Relaxed surfaces of HfTi2CN2 (C2/m)

Miller indices refer to the conventional cell with roughly a = 16.0 Å, b = 3.1 Å, c = 5.4 Å, beta = 109.4°. A slab's termination, or an adsorbate's site, needn't be the most stable one. Unless it was free, the lattice is the bulk crystal's, which may come from another functional.

A (51-1) slab (8 C, 8 Hf, 16 N and 16 Ti atoms), relaxed in RPBE:
48
Lattice="6.2827 0 0 0.047 9.3672 0 0 0 21.7674" pbc="T T F"
C 6.263 3.082 7.544
N 3.176 6.22 7.52
C 0.03 0.016 7.554
N 3.197 3.108 7.586
Hf 1.616 4.653 7.629
N 0.045 6.243 7.551
Hf 4.739 7.786 7.597
N 3.123 9.346 7.565
Ti 1.525 1.545 7.746
Ti 4.735 1.585 7.731
Ti 4.73 4.563 7.732
Ti 1.577 7.896 7.743
N 1.542 1.584 9.726
N 1.626 4.657 9.728
N 1.603 7.803 9.727
N 4.741 7.785 9.695
Hf 3.14 0.019 9.805
Ti 6.248 0.05 9.822
C 4.736 1.581 9.776
Ti 3.202 3.13 9.834
Ti 6.244 3.095 9.819
C 4.711 4.645 9.761
Hf 0.036 6.204 9.824
Ti 3.187 6.172 9.848
Hf 1.566 1.59 11.943
Ti 4.698 1.622 11.92
Ti 1.641 4.699 11.949
Ti 4.683 4.664 11.934
Ti 1.637 7.745 11.946
C 3.174 3.15 12.006
N 6.26 3.137 12.039
N 0.061 6.21 12.041
C 3.149 6.214 11.992
Hf 4.745 7.776 11.962
N 0.046 9.359 12.041
N 3.144 0.009 12.073
Ti 3.155 3.232 14.036
Ti 0.078 6.25 14.021
Ti 3.15 6.21 14.037
Ti 0.073 9.265 14.024
Hf 6.269 3.142 14.139
Hf 3.146 0.009 14.17
N 1.557 1.551 14.216
N 4.709 1.574 14.247
C 1.622 4.713 14.224
N 4.689 4.686 14.181
C 1.572 7.779 14.214
N 4.809 7.816 14.203

A (51-1) slab with H added as an adsorbate (8 C, 1 H, 8 Hf, 16 N and 16 Ti atoms), relaxed in RPBE with the first 24 atoms held:
49
Lattice="6.2827 0 0 0.047 9.3672 0 0 0 21.7674" pbc="T T F"
C 0.03 0.016 6.304
N 3.197 3.108 6.336
C 6.263 3.082 6.294
N 0.045 6.243 6.301
N 3.176 6.22 6.27
Hf 4.739 7.786 6.347
N 3.123 9.346 6.315
Hf 1.616 4.653 6.379
Ti 1.525 1.545 6.496
Ti 4.735 1.585 6.481
Ti 4.73 4.563 6.482
Ti 1.577 7.896 6.493
N 4.741 7.785 8.445
N 1.542 1.584 8.476
C 4.736 1.581 8.526
C 4.711 4.645 8.511
N 1.626 4.657 8.478
N 1.603 7.803 8.477
Hf 3.14 0.019 8.555
Ti 6.248 0.05 8.572
Ti 3.202 3.13 8.584
Ti 6.244 3.095 8.569
Hf 0.036 6.204 8.574
Ti 3.187 6.172 8.598
Hf 1.586 1.56 10.715
Ti 4.676 1.584 10.697
Ti 1.643 4.696 10.698
Ti 4.686 4.664 10.684
C 3.148 6.215 10.747
Ti 1.659 7.777 10.718
Hf 4.724 7.802 10.732
N 3.14 0.001 10.801
C 3.175 3.145 10.761
N 6.262 3.127 10.79
N 0.061 6.215 10.793
N 0.047 9.356 10.803
Ti 3.157 3.222 12.788
Ti 0.079 6.238 12.768
Ti 3.152 6.206 12.793
Ti 0.071 9.259 12.79
N 4.713 1.574 12.935
Hf 6.27 3.133 12.887
N 4.694 4.684 12.921
C 1.569 7.769 12.934
N 4.813 7.812 12.937
N 1.557 1.549 12.955
C 1.623 4.713 12.956
Hf 3.153 0.018 13.225
H 3.204 0.046 15.121

A (51-1) slab with H added as an adsorbate (8 C, 1 H, 8 Hf, 16 N and 16 Ti atoms), relaxed in RPBE with the first 24 atoms held:
49
Lattice="6.2827 0 0 0.047 9.3672 0 0 0 21.7674" pbc="T T F"
C 0.03 0.016 6.304
N 3.197 3.108 6.336
C 6.263 3.082 6.294
N 0.045 6.243 6.301
N 3.176 6.22 6.27
Hf 4.739 7.786 6.347
N 3.123 9.346 6.315
Hf 1.616 4.653 6.379
Ti 1.525 1.545 6.496
Ti 4.735 1.585 6.481
Ti 4.73 4.563 6.482
Ti 1.577 7.896 6.493
N 4.741 7.785 8.445
N 1.542 1.584 8.476
C 4.736 1.581 8.526
C 4.711 4.645 8.511
N 1.626 4.657 8.478
N 1.603 7.803 8.477
Hf 3.14 0.019 8.555
Ti 6.248 0.05 8.572
Ti 3.202 3.13 8.584
Ti 6.244 3.095 8.569
Hf 0.036 6.204 8.574
Ti 3.187 6.172 8.598
Hf 1.562 1.588 10.685
Ti 4.696 1.616 10.659
Ti 1.648 4.713 10.693
Ti 4.686 4.667 10.679
C 3.15 6.216 10.736
Ti 1.629 7.742 10.688
Hf 4.744 7.778 10.698
N 3.138 0.01 10.815
C 3.172 3.145 10.758
N 6.264 3.143 10.79
N 0.056 6.207 10.787
N 6.325 9.363 10.782
Ti 3.19 3.162 12.765
Ti 3.179 6.25 12.762
Ti 6.299 6.29 12.758
Ti 0.073 9.273 12.769
Hf 6.24 3.111 12.874
N 4.687 4.679 12.924
Hf 3.175 9.361 12.91
N 1.544 1.538 12.963
N 4.688 1.581 13.024
C 1.557 7.78 12.965
N 4.788 7.791 12.962
C 1.603 4.697 13.101
H 1.891 4.894 14.172
